Relaxed structures from a DFT study of PdAl (P213)

They can include metastable forms and reference structures, such as a clean host or a free molecule. Learned potentials proposed many of the starting structures, and made any amorphous part.

A crystal (PdAl), relaxed in rev-vdW-DF2:
{"group": "P2_13", "cell": {"a": 4.885}, "sites": [["Al", "4a", 0.1559, 0.3441, 0.6559], ["Pd", "4a", 0.1476, 0.1476, 0.1476]]}

A crystal (PdAl), relaxed in rev-vdW-DF2:
{"group": "R-3", "cell": {"a": 15.708, "c": 5.298}, "sites": [["Al", "3b", 0, 0, 0.5], ["Al", "18f", 0.0138, 0.4294, 0.8333], ["Al", "18f", 0.0691, 0.8892, 0.8321], ["Pd", "3a", 0, 0, 0], ["Pd", "18f", 0.013, 0.4298, 0.3326], ["Pd", "18f", 0.0683, 0.8899, 0.3339]]}

A crystal (1 Al and 1 Pd atoms), relaxed in rev-vdW-DF2:
2
Lattice="3.0638 0 0 0 3.0638 0 0 0 3.0638" pbc="T T T"
Al 0 0 0
Pd 1.532 1.532 1.532
